Relaxed structures from a DFT study of the perfect screw dislocation in InAs (F-43m)

They can include metastable forms and reference structures, such as a clean host or a free molecule. Learned potentials proposed many of the starting structures, and made any amorphous part.

A clean dipole's atoms and cell (144 As and 144 In atoms), relaxed in r2SCAN:
288
Lattice="22.8147 -21.1298 2.1576 22.2034 21.1298 -2.1688 0 0 8.6403" pbc="T T T"
In 15.805 10.96 -0.758
In 30.812 11.045 -0.84
In 28.312 7.52 -0.713
As 28.314 10.165 -0.67
As 15.8 13.601 -0.692
As 25.82 6.628 -0.593
In 20.811 7.453 -0.59
As 20.81 10.098 -0.595
In 23.299 10.999 -0.565
In 18.287 14.482 -0.484
In 25.773 14.544 -0.482
As 23.286 13.642 -0.443
As 18.233 17.117 -0.22
As 25.713 17.183 -0.234
In 20.708 18.03 -0.154
As 2.134 -0.441 0.198
In 42.137 0.4 0.287
In 4.609 0.475 0.254
In 13.483 -3.084 0.432
As 39.661 -0.525 0.388
As 9.63 -0.42 0.445
As 4.573 3.112 0.486
As 33.642 -3.883 0.569
In 37.096 3.912 0.731
In 7.058 4.002 0.661
As 7.059 6.644 0.721
In 33.617 -6.531 0.873
In 34.582 0.411 0.9
As 37.079 6.563 0.882
As 34.59 3.058 0.968
In 9.557 7.498 0.975
In 12.052 11.019 1.068
In 12.073 0.412 1.248
As 12.08 3.058 1.18
In 32.067 7.498 1.173
In 11.109 -6.53 1.28
As 14.57 6.563 1.264
As 32.066 10.146 1.283
In 14.587 3.912 1.415
As 29.569 6.644 1.429
As 17.062 10.082 1.419
As 8.612 -7.434 1.485
In 29.567 4.002 1.489
In 17.065 7.437 1.457
In 27.05 11.031 1.513
As 11.135 -3.882 1.581
As 19.594 3.042 1.633
As 22.071 6.59 1.58
In 24.561 7.492 1.57
As 24.559 10.136 1.586
In 19.554 10.967 1.563
As 27.041 13.676 1.649
In 35.991 -3.089 1.719
As 32.14 -0.421 1.705
As 27.082 3.112 1.666
In 22.08 3.947 1.688
As 19.542 13.608 1.671
In 22.026 14.512 1.734
As 17.153 -0.524 1.759
In 5.985 -3.023 1.865
In 19.629 0.4 1.859
In 27.118 0.475 1.899
As 24.643 -0.441 1.956
As 21.969 17.149 1.978
In 24.445 18.063 1.965
As 22.274 -3.98 2.331
In 17.274 -3.128 2.35
In 24.751 -3.066 2.341
As 43.411 -0.476 2.407
As 5.869 -0.415 2.392
In 0.871 0.439 2.387
As 29.766 -3.921 2.51
In 22.386 -17.183 2.624
As 19.847 -7.521 2.64
In 22.331 -6.618 2.575
As 14.794 -4.007 2.597
In 32.238 -2.994 2.558
In 38.36 0.346 2.612
In 8.343 0.489 2.609
As 19.899 -18.088 2.681
As 22.376 -14.54 2.732
In 24.866 -13.638 2.74
As 24.864 -10.995 2.724
In 19.859 -10.163 2.749
As 27.346 -7.454 2.658
In 27.356 -10.099 2.795
In 29.841 -6.568 2.784
As 38.345 3.002 2.846
As 8.322 3.126 2.835
In 17.371 -13.692 2.857
As 17.367 -11.048 2.894
In 14.847 -6.641 2.858
As 35.893 -0.609 2.891
As 32.371 -10.984 3.023
As 34.873 -7.463 3.093
In 35.824 7.465 3.08
In 12.358 -10.11 3.247
In 33.317 3.953 3.187
As 10.816 6.601 3.175
In 10.808 3.954 3.281
As 33.326 6.601 3.293
As 13.308 10.113 3.269
As 12.365 -7.463 3.379
In 13.315 7.465 3.386
In 30.812 11.045 3.48
In 37.356 -6.643 3.613
As 13.385 -0.61 3.578
As 15.836 3.002 3.62
As 30.832 3.127 3.635
As 18.32 6.556 3.639
In 28.312 7.52 3.608
In 15.805 10.96 3.562
As 15.8 13.601 3.629
In 7.333 -6.567 3.69
As 25.82 6.628 3.727
In 20.811 7.453 3.73
As 20.809 10.098 3.726
As 28.314 10.165 3.65
In 18.326 3.908 3.763
In 25.825 3.985 3.82
In 23.299 10.999 3.755
In 18.287 14.482 3.836
In 25.773 14.544 3.838
As 37.303 -4.009 3.874
In 9.731 -2.992 3.912
In 15.852 0.346 3.855
In 30.853 0.489 3.861
As 23.342 3.079 3.865
As 23.286 13.642 3.877
As 7.258 -3.921 3.962
In 39.784 -3.13 4.119
As 20.903 -0.476 4.059
As 28.378 -0.415 4.081
In 23.381 0.44 4.087
As 18.233 17.117 4.1
As 25.713 17.183 4.086
In 20.707 18.03 4.166
As 18.538 -4.012 4.531
As 26.018 -3.947 4.541
In 21.013 -3.099 4.462
As 2.134 -0.441 4.518
In 28.494 -3.023 4.608
In 42.137 0.4 4.607
In 4.609 0.475 4.573
As 39.661 -0.525 4.708
As 23.647 -18.051 4.766
In 26.131 -17.145 4.809
As 23.591 -7.488 4.752
In 18.592 -6.647 4.795
In 26.078 -6.586 4.789
In 13.481 -3.089 4.753
As 9.631 -0.42 4.765
As 4.573 3.112 4.807
In 18.631 -17.221 4.87
As 26.125 -14.502 4.903
In 21.116 -13.677 4.901
As 21.114 -11.032 4.906
In 23.604 -10.131 4.874
As 33.643 -3.884 4.89
As 18.625 -14.574 4.995
In 28.617 -13.61 5.02
As 28.619 -10.965 4.977
As 16.105 -7.528 5.005
As 31.12 -7.434 4.989
In 7.058 4.002 4.981
As 7.059 6.644 5.041
In 16.111 -10.169 5.071
In 31.117 -10.085 5.145
In 37.096 3.912 5.051
In 33.617 -6.532 5.193
In 34.582 0.411 5.22
As 37.079 6.562 5.202
As 34.59 3.058 5.288
In 9.557 7.498 5.295
As 13.614 -11.017 5.366
In 12.052 11.019 5.388
As 12.082 3.059 5.5
In 32.067 7.498 5.493
In 11.108 -6.53 5.599
In 12.073 0.413 5.566
As 14.57 6.563 5.584
As 32.066 10.146 5.603
In 14.588 3.913 5.736
As 29.569 6.644 5.75
As 17.062 10.082 5.74
As 8.612 -7.434 5.805
In 29.567 4.002 5.809
In 17.066 7.437 5.777
In 27.051 11.031 5.833
As 11.133 -3.882 5.902
As 22.072 6.59 5.9
In 24.561 7.492 5.89
As 24.559 10.135 5.906
In 19.554 10.967 5.883
In 35.992 -3.089 6.039
As 32.14 -0.421 6.024
As 19.594 3.042 5.953
As 27.082 3.112 5.986
In 22.08 3.947 6.008
As 19.542 13.608 5.991
As 27.041 13.675 5.969
As 17.152 -0.524 6.08
In 22.026 14.512 6.054
In 5.986 -3.023 6.185
In 19.629 0.401 6.178
In 27.118 0.475 6.219
As 24.643 -0.441 6.277
As 21.968 17.149 6.298
In 24.445 18.063 6.285
As 22.273 -3.98 6.651
In 17.275 -3.129 6.67
In 24.75 -3.066 6.661
As 43.411 -0.476 6.727
As 5.869 -0.415 6.712
In 0.871 0.439 6.707
As 29.766 -3.922 6.831
In 22.386 -17.183 6.944
In 22.331 -6.618 6.895
As 14.794 -4.008 6.918
In 32.238 -2.994 6.877
In 38.36 0.346 6.932
In 8.343 0.489 6.929
As 19.899 -18.088 7.001
As 24.864 -10.994 7.044
As 19.847 -7.521 6.96
As 27.346 -7.454 6.978
As 22.376 -14.54 7.052
In 24.866 -13.638 7.06
In 19.859 -10.163 7.069
In 27.356 -10.099 7.115
In 29.842 -6.568 7.104
In 17.371 -13.692 7.177
As 17.367 -11.048 7.214
In 14.848 -6.641 7.178
As 35.893 -0.609 7.211
As 38.345 3.002 7.166
As 8.322 3.127 7.155
As 32.371 -10.984 7.343
As 34.873 -7.463 7.414
In 35.824 7.464 7.4
In 33.317 3.953 7.507
As 10.816 6.601 7.495
In 12.358 -10.11 7.568
In 10.808 3.953 7.601
As 33.326 6.601 7.613
As 13.308 10.113 7.589
As 12.365 -7.462 7.698
In 13.315 7.464 7.707
In 37.357 -6.643 7.933
As 13.383 -0.607 7.897
As 15.837 3.003 7.941
In 7.333 -6.568 8.01
As 30.832 3.126 7.955
As 18.32 6.556 7.959
In 18.326 3.909 8.083
In 25.825 3.985 8.141
As 37.303 -4.009 8.194
In 9.729 -2.992 8.234
In 15.851 0.347 8.176
In 30.853 0.489 8.181
As 23.341 3.079 8.186
As 7.258 -3.922 8.283
In 39.784 -3.13 8.439
As 20.902 -0.475 8.379
As 28.378 -0.415 8.401
In 23.381 0.44 8.407
In 21.013 -3.099 8.782
As 18.538 -4.012 8.852
As 26.018 -3.947 8.86
In 28.494 -3.024 8.928
As 23.647 -18.051 9.087
In 26.131 -17.145 9.129
As 23.591 -7.488 9.072
In 18.592 -6.647 9.115
In 26.078 -6.586 9.109
In 18.631 -17.221 9.19
As 26.125 -14.502 9.223
In 21.116 -13.677 9.222
As 21.114 -11.032 9.226
In 23.604 -10.131 9.194
As 18.625 -14.574 9.315
In 28.617 -13.61 9.34
As 28.619 -10.965 9.297
As 16.105 -7.528 9.325
As 31.12 -7.434 9.309
In 16.11 -10.169 9.391
In 31.117 -10.085 9.465
As 13.614 -11.017 9.686

A clean dipole's atoms and cell (144 As and 144 In atoms), relaxed in r2SCAN:
288
Lattice="22.8802 -21.1628 2.1572 22.2301 21.1628 -2.1667 0 0 8.6403" pbc="T T T"
In 32.407 11.014 -1.055
As 14.901 10.053 -0.827
As 29.898 10.193 -0.823
In 14.894 7.409 -0.736
In 17.389 10.956 -0.661
In 27.378 14.6 -0.657
As 19.922 6.596 -0.566
As 27.413 6.651 -0.625
As 22.401 10.145 -0.59
In 24.893 11.049 -0.633
As 17.387 13.601 -0.625
As 24.884 13.696 -0.558
In 22.411 7.499 -0.542
In 19.874 14.508 -0.528
In 19.951 3.955 -0.404
As 19.851 17.15 -0.36
In 22.332 18.067 -0.336
In 43.846 0.434 0.025
As 22.24 20.701 -0.028
In 6.231 0.521 0.122
In 32.312 0.588 0.237
As 27.681 -3.932 0.414
In 15.208 -3.18 0.422
As 6.117 3.147 0.428
In 30.178 -3.026 0.503
In 38.712 3.876 0.468
As 36.232 2.919 0.67
In 8.611 3.983 0.686
In 12.717 -6.799 0.847
As 12.778 -4.191 0.765
As 8.62 6.638 0.8
As 32.732 -7.471 0.876
In 33.684 7.482 0.956
As 11.122 10.117 1.046
As 33.682 10.132 1.066
As 10.183 -7.501 1.23
In 11.12 7.464 1.16
In 35.211 -6.595 1.274
As 31.157 6.736 1.297
In 13.631 10.951 1.288
As 35.18 -3.918 1.377
As 13.689 2.986 1.404
In 31.172 4.118 1.369
In 28.654 11.073 1.374
As 16.159 6.555 1.464
In 26.161 7.536 1.539
As 18.646 10.096 1.516
As 26.157 10.183 1.514
As 28.657 13.725 1.464
In 16.122 14.484 1.519
In 7.597 -2.978 1.643
In 16.168 3.907 1.626
As 23.671 6.628 1.624
In 18.652 7.45 1.577
In 21.136 11 1.572
As 21.125 13.645 1.63
In 23.613 14.55 1.623
As 5.115 -3.915 1.706
In 37.703 -3.142 1.69
As 11.528 -0.628 1.671
As 28.712 3.118 1.683
As 21.208 3.068 1.788
In 23.69 3.983 1.783
As 23.579 17.192 1.806
As 37.524 -0.508 2.042
In 28.653 0.464 2.04
As 26.2 -0.434 2.124
In 13.932 0.394 2.065
In 21.309 0.436 2.123
As 18.836 -0.484 2.179
In 40.037 0.402 2.157
In 2.466 0.474 2.155
As 7.49 -0.365 2.256
As 21.537 -18.094 2.489
In 24.02 -17.174 2.496
As 23.902 -3.972 2.464
In 18.92 -3.121 2.46
In 26.386 -3.056 2.519
As 23.991 -14.531 2.65
As 21.448 -7.522 2.641
In 23.937 -6.614 2.648
As 16.439 -4.031 2.606
As 39.994 3.026 2.592
In 4.883 4.013 2.614
In 18.969 -13.724 2.696
In 26.482 -13.633 2.728
In 21.458 -10.168 2.699
As 16.476 -14.632 2.806
As 18.966 -11.075 2.757
As 26.482 -10.984 2.756
As 28.979 -7.425 2.806
In 16.449 -6.675 2.753
As 31.527 -3.89 2.778
In 11.424 -3.127 2.797
In 28.971 -10.072 2.9
As 9.88 3.249 2.93
In 34.962 3.901 2.943
In 13.959 -10.202 2.987
As 13.963 -7.56 3.023
In 31.486 -6.551 2.992
As 34.957 6.559 3.055
In 9.789 0.636 3.244
In 32.343 0.632 3.19
In 32.417 11.038 3.267
As 36.516 -7.568 3.408
In 8.931 -6.553 3.44
As 12.401 6.568 3.374
As 32.435 3.245 3.504
In 12.409 3.907 3.486
In 29.906 7.55 3.508
As 14.882 10.1 3.499
As 29.91 10.197 3.512
In 33.98 -3.127 3.633
In 14.894 7.448 3.588
As 8.972 -3.892 3.654
As 27.415 6.663 3.695
As 22.398 10.134 3.729
In 17.381 10.971 3.659
In 24.89 11.037 3.688
As 17.373 13.619 3.694
In 27.375 14.589 3.655
As 38.993 -4.035 3.823
As 17.442 3.02 3.835
In 27.441 4.018 3.818
As 19.913 6.577 3.755
In 22.402 7.488 3.775
As 24.884 13.683 3.759
In 19.863 14.52 3.794
In 3.831 -3.052 3.915
In 19.934 3.931 3.92
In 41.474 -3.124 3.967
As 24.957 3.11 3.956
As 19.831 17.164 3.966
In 22.314 18.079 3.991
As 41.39 -0.485 4.247
As 30.044 -0.368 4.177
As 22.565 -0.459 4.297
As 3.645 -0.431 4.31
In 17.483 0.397 4.271
In 43.864 0.434 4.303
In 25.022 0.476 4.277
As 22.202 20.713 4.307
As 14.969 -0.509 4.388
In 36.488 0.393 4.367
In 6.098 0.466 4.393
As 25.28 -18.056 4.635
As 20.177 -4.01 4.63
In 22.657 -3.093 4.605
In 20.257 -17.229 4.674
As 27.668 -3.915 4.73
In 15.147 -3.142 4.74
As 20.236 -14.582 4.839
In 22.727 -13.671 4.817
As 25.208 -7.471 4.828
In 20.2 -6.652 4.799
In 30.151 -2.981 4.791
As 34.084 -0.629 4.761
As 6.157 3.119 4.751
In 38.723 3.907 4.808
As 27.736 -14.506 4.895
As 22.721 -11.024 4.862
In 17.718 -10.202 4.932
In 25.214 -10.119 4.901
As 17.713 -7.558 4.897
In 27.7 -6.563 4.93
In 15.228 -13.747 5.005
As 36.244 2.986 5.027
In 30.227 -13.624 5.079
As 15.231 -11.105 5.098
As 30.226 -10.981 5.076
As 12.624 -3.918 5.054
In 8.616 4.119 5.065
As 8.601 6.737 5.136
As 32.737 -7.499 5.202
In 12.656 -6.595 5.158
In 32.731 -10.146 5.318
In 33.675 7.463 5.265
As 11.125 10.132 5.368
As 33.677 10.117 5.379
In 11.128 7.481 5.477
As 10.177 -7.469 5.558
In 35.272 -6.801 5.583
As 31.175 6.638 5.629
As 35.332 -4.192 5.665
In 31.166 3.983 5.746
In 13.629 10.962 5.652
In 28.639 11.08 5.69
As 13.678 2.921 5.759
As 16.152 6.531 5.775
As 18.644 10.092 5.827
As 26.151 10.173 5.836
As 28.637 13.722 5.788
In 7.623 -3.027 5.928
As 23.664 6.629 5.943
In 18.644 7.442 5.894
In 26.154 7.525 5.863
In 21.136 10.999 5.888
As 21.131 13.647 5.942
In 16.121 14.475 5.858
In 23.621 14.556 5.937
As 5.126 -3.932 6.018
In 37.763 -3.183 6.007
As 28.673 3.148 6.004
In 16.159 3.877 5.954
As 21.211 3.068 6.105
In 23.694 3.987 6.096
As 23.595 17.201 6.113
In 9.755 0.587 6.196
In 28.787 0.522 6.31
As 37.841 -0.554 6.392
As 18.828 -0.499 6.412
As 26.306 -0.41 6.446
In 21.291 0.433 6.402
As 7.354 -0.432 6.517
In 40.257 0.413 6.482
In 2.448 0.473 6.52
In 13.822 0.354 6.641
As 21.532 -18.097 6.804
In 24.014 -17.183 6.808
As 23.92 -3.961 6.796
In 18.903 -3.13 6.762
As 16.425 -4.048 6.884
In 26.404 -3.036 6.851
As 40.03 3.026 6.906
In 4.877 4.011 6.892
As 23.993 -14.539 6.966
In 18.977 -13.71 7.019
In 26.483 -13.632 7.05
In 21.464 -10.159 7.024
As 21.456 -7.512 6.969
In 23.947 -6.605 6.973
As 16.486 -14.609 7.143
As 18.972 -11.062 7.086
As 26.475 -10.987 7.074
As 28.964 -7.454 7.119
In 16.444 -6.691 7.056
As 31.471 -3.925 7.061
In 28.971 -10.102 7.213
As 9.872 3.09 7.194
In 13.952 -10.211 7.262
As 13.947 -7.565 7.255
In 31.462 -6.571 7.299
As 34.082 -0.63 7.303
In 34.914 3.912 7.297
In 11.429 -3.242 7.373
As 34.939 6.568 7.381
In 33.984 -3.244 7.698
As 12.385 6.561 7.689
As 36.505 -7.557 7.816
In 8.907 -6.567 7.775
As 11.528 -0.628 7.768
In 12.358 3.907 7.773
In 29.895 7.555 7.789
As 32.429 3.093 7.879
As 8.917 -3.922 8.013
As 38.982 -4.046 8.187
In 3.849 -3.039 8.224
As 17.472 3.034 8.163
In 27.431 4.006 8.181
In 41.46 -3.129 8.307
As 24.944 3.108 8.276
In 36.376 0.352 8.429
As 22.526 -0.451 8.602
As 3.752 -0.412 8.628
As 29.91 -0.43 8.555
In 17.701 0.419 8.586
In 25.002 0.471 8.555
As 15.286 -0.551 8.679
As 41.384 -0.498 8.658
As 20.155 -4.002 8.945
In 22.638 -3.085 8.918
As 25.27 -18.052 8.956
In 20.276 -17.211 8.997
In 22.736 -13.668 9.133
In 20.187 -6.646 9.118
As 20.247 -14.571 9.158
As 27.74 -14.506 9.215
As 22.726 -11.024 9.181
In 25.218 -10.121 9.224
As 17.696 -7.548 9.22
As 25.209 -7.476 9.151
In 27.702 -6.575 9.249
In 15.211 -13.722 9.33
In 17.702 -10.196 9.255
In 30.223 -13.597 9.441
As 15.202 -11.069 9.418
As 30.231 -10.955 9.412
In 32.743 -10.127 9.643

A clean dipole's atoms and cell (144 As and 144 In atoms), relaxed in r2SCAN:
288
Lattice="23.0923 -21.1729 2.1576 22.0757 21.1729 -2.1661 0 0 8.6403" pbc="T T T"
As 13.302 10.079 -0.981
In 28.346 7.605 -0.696
In 15.842 10.783 -0.747
In 30.867 11.167 -0.74
As 25.858 6.667 -0.615
In 20.815 7.444 -0.621
As 20.808 10.095 -0.572
As 28.359 10.257 -0.614
As 15.897 13.389 -0.645
In 23.296 11.021 -0.523
In 18.308 14.448 -0.402
As 23.257 13.668 -0.343
In 25.735 14.619 -0.346
As 18.322 17.083 -0.064
In 20.724 18.07 0.047
As 25.532 17.24 0.055
As 2.089 -0.42 0.387
In 4.573 0.495 0.437
As 37.762 -4.244 0.461
In 42.234 0.386 0.489
As 11.771 -3.959 0.638
As 4.532 3.144 0.585
As 39.754 -0.56 0.653
As 9.508 -0.324 0.68
In 6.999 4.1 0.737
In 37.161 3.902 0.849
In 31.91 -2.738 0.874
In 12.008 0.47 0.892
As 37.159 6.552 0.923
In 9.515 7.562 0.877
In 11.364 -6.571 1.005
As 12.051 3.117 0.958
In 33.874 -6.612 1.136
In 12.023 10.967 1.146
In 34.628 0.515 1.226
As 34.643 3.151 1.18
As 14.57 6.542 1.224
In 14.568 3.89 1.289
In 32.099 7.558 1.28
In 29.594 4.081 1.446
As 29.59 6.721 1.447
In 17.075 7.388 1.437
As 32.092 10.206 1.378
As 34.081 -3.992 1.509
As 17.125 -0.62 1.528
As 32.103 -0.189 1.472
As 19.603 2.999 1.517
As 22.093 6.586 1.538
In 24.584 7.516 1.549
As 17.07 10.032 1.474
As 8.839 -7.342 1.635
As 27.12 3.141 1.563
In 22.094 3.936 1.584
As 24.581 10.167 1.617
In 19.554 10.945 1.599
In 27.067 11.112 1.564
In 19.618 0.347 1.673
In 27.165 0.49 1.66
As 24.681 -0.422 1.761
As 19.523 13.59 1.773
As 27.051 13.758 1.758
In 21.995 14.526 1.849
As 29.788 -3.875 1.984
As 22.363 -4.018 2.099
In 24.806 -3.055 2.059
As 21.854 17.155 2.215
In 24.298 18.118 2.252
In 17.362 -3.175 2.357
In 5.921 -2.99 2.386
As 20.032 -7.582 2.542
In 22.503 -6.646 2.465
As 27.559 -7.416 2.551
In 30.053 -6.466 2.584
As 43.533 -0.491 2.599
As 5.8 -0.356 2.616
In 0.84 0.459 2.578
In 22.614 -17.223 2.726
As 25.09 -11.003 2.696
In 20.064 -10.226 2.715
In 27.577 -10.062 2.744
As 20.124 -18.145 2.803
As 22.606 -14.576 2.775
In 25.097 -13.652 2.766
As 17.58 -11.139 2.84
In 8.264 0.565 2.807
In 40.906 3.882 2.816
As 30.094 -14.437 2.876
In 17.588 -13.782 2.875
As 32.6 -10.963 2.934
In 15.05 -6.815 2.943
In 12.797 -3.042 2.905
In 38.391 0.312 2.891
As 8.271 3.207 2.89
As 37.694 -4.213 2.967
As 38.405 2.978 2.975
As 13.259 -0.433 3.101
In 10.786 4.016 3.091
As 10.787 6.666 3.066
In 35.881 7.427 3.119
In 12.532 -10.207 3.173
As 12.526 -7.567 3.153
As 35.111 -7.567 3.322
As 13.293 10.098 3.338
As 35.844 -0.43 3.371
In 33.366 4.006 3.382
As 33.362 6.653 3.407
In 13.31 7.446 3.353
In 37.634 -6.815 3.53
As 15.11 -4.212 3.506
As 15.821 2.971 3.496
In 35.382 -3.041 3.568
In 15.806 0.307 3.58
As 30.852 3.202 3.585
As 18.347 6.494 3.592
In 28.333 7.614 3.617
In 15.773 10.998 3.573
In 30.841 11.15 3.579
In 30.846 0.56 3.668
In 18.331 3.847 3.655
In 25.865 4.012 3.725
As 25.853 6.664 3.704
In 20.83 7.431 3.698
As 20.826 10.079 3.749
As 28.335 10.258 3.704
As 15.733 13.676 3.673
As 23.374 3.101 3.758
In 23.309 11.008 3.794
In 7.469 -6.466 3.89
As 20.945 -0.485 3.871
As 28.383 -0.359 3.859
In 23.421 0.46 3.899
In 18.241 14.49 3.921
As 23.275 13.65 3.973
In 25.752 14.593 3.962
In 39.945 -3.176 4.114
In 28.504 -2.993 4.089
As 18.01 17.128 4.204
As 26.04 -3.935 4.256
In 21.23 -3.099 4.265
In 20.509 18.056 4.345
As 18.83 -4.089 4.379
As 25.522 17.207 4.378
As 7.204 -3.876 4.49
As 23.766 -7.505 4.656
In 18.815 -6.725 4.716
In 26.244 -6.557 4.656
As 2.097 -0.422 4.718
In 23.805 -10.151 4.836
As 31.423 -7.339 4.841
In 42.201 0.344 4.789
In 4.581 0.492 4.815
As 23.886 -18.073 4.875
In 26.377 -17.161 4.907
As 26.37 -14.509 4.929
In 21.325 -13.729 4.937
As 21.317 -11.078 4.887
As 28.865 -10.905 4.928
As 39.708 -0.622 4.942
As 4.537 3.143 4.914
As 18.829 -14.634 5.044
In 28.849 -13.552 5.014
As 16.404 -7.787 4.96
As 11.498 -3.99 4.966
As 9.519 -0.189 5.002
In 7.011 4.086 5.028
In 16.348 -10.394 5.061
In 31.375 -10.002 5.051
In 12.044 0.515 5.245
In 37.153 3.891 5.184
In 9.52 7.568 5.191
As 13.808 -11.104 5.298
In 11.29 -6.609 5.338
As 12.06 3.151 5.29
As 37.155 6.543 5.25
In 33.947 -6.57 5.469
As 34.637 3.116 5.516
As 14.577 6.553 5.545
In 12.035 10.987 5.475
In 9.326 -2.737 5.6
In 34.593 0.469 5.581
In 14.579 3.904 5.619
In 32.104 7.572 5.596
In 29.585 4.105 5.738
In 17.082 7.399 5.712
As 17.078 10.043 5.701
As 32.103 10.224 5.688
As 34.355 -3.958 5.835
As 17.17 -0.56 5.82
As 32.092 -0.325 5.794
As 19.615 3.026 5.846
As 29.591 6.742 5.755
As 27.118 3.147 5.889
In 22.106 3.945 5.911
As 22.094 6.59 5.869
In 24.584 7.511 5.874
As 24.57 10.157 5.948
In 19.558 10.958 5.9
In 27.055 11.087 5.898
As 8.784 -7.365 5.962
As 15.178 -4.243 6.012
In 19.649 0.384 5.988
In 27.158 0.497 6.037
As 19.534 13.604 6.046
As 24.673 -0.419 6.088
As 27.015 13.727 6.096
In 22.009 14.538 6.148
As 29.715 -3.963 6.255
In 17.525 -3.135 6.432
In 24.798 -3.052 6.401
As 21.838 17.171 6.449
As 22.346 -4.002 6.501
In 24.29 18.12 6.548
In 5.896 -3.078 6.7
In 32.051 -2.825 6.702
In 22.517 -6.636 6.804
As 20.041 -7.57 6.908
As 27.522 -7.446 6.858
In 30.013 -6.536 6.891
As 43.494 -0.493 6.918
As 5.862 -0.404 6.942
In 0.814 0.438 6.891
In 22.601 -17.243 7.046
As 25.076 -11.02 7.005
In 15.076 -6.771 6.998
In 12.954 -3.123 7.008
As 20.11 -18.177 7.105
As 22.597 -14.593 7.086
In 25.086 -13.667 7.077
In 20.064 -10.216 7.054
In 27.56 -10.085 7.058
In 40.914 3.839 7.13
As 30.102 -14.445 7.185
In 17.585 -13.777 7.245
In 38.401 0.272 7.215
In 8.296 0.662 7.165
As 8.257 3.279 7.227
As 17.584 -11.132 7.255
As 32.611 -10.953 7.26
As 38.411 2.946 7.294
As 12.571 -7.539 7.439
As 13.285 -0.494 7.415
In 10.786 4.033 7.42
As 10.781 6.674 7.388
In 35.898 7.457 7.436
In 12.544 -10.185 7.479
As 35.154 -7.539 7.674
As 35.868 -0.498 7.698
In 33.374 4.042 7.691
As 33.375 6.687 7.724
In 13.301 7.438 7.673
As 15.827 2.954 7.817
In 15.819 0.278 7.897
In 30.882 0.665 7.949
As 30.846 3.283 7.887
As 18.321 6.533 7.913
In 18.323 3.874 7.978
In 25.862 4.017 8.048
In 37.66 -6.773 8.114
In 35.536 -3.127 8.106
As 23.373 3.085 8.081
In 7.43 -6.535 8.226
As 20.915 -0.497 8.192
As 28.448 -0.402 8.173
In 23.401 0.437 8.227
In 28.48 -3.076 8.415
In 9.467 -2.824 8.412
As 26.03 -3.964 8.573
In 21.02 -3.12 8.608
In 40.109 -3.135 8.681
As 18.519 -4.045 8.75
As 7.131 -3.962 8.861
As 23.782 -7.523 8.98
In 18.751 -6.682 9.034
In 26.258 -6.578 8.989
As 23.877 -18.087 9.194
In 26.366 -17.156 9.225
As 26.357 -14.507 9.248
As 21.332 -11.094 9.205
As 28.844 -10.926 9.246
In 23.816 -10.166 9.158
As 31.367 -7.369 9.154
In 21.336 -13.742 9.255
In 28.845 -13.575 9.329
As 16.242 -7.494 9.283
As 18.855 -14.685 9.361
In 16.284 -10.17 9.382
In 31.349 -10.027 9.37
As 13.803 -11.067 9.619
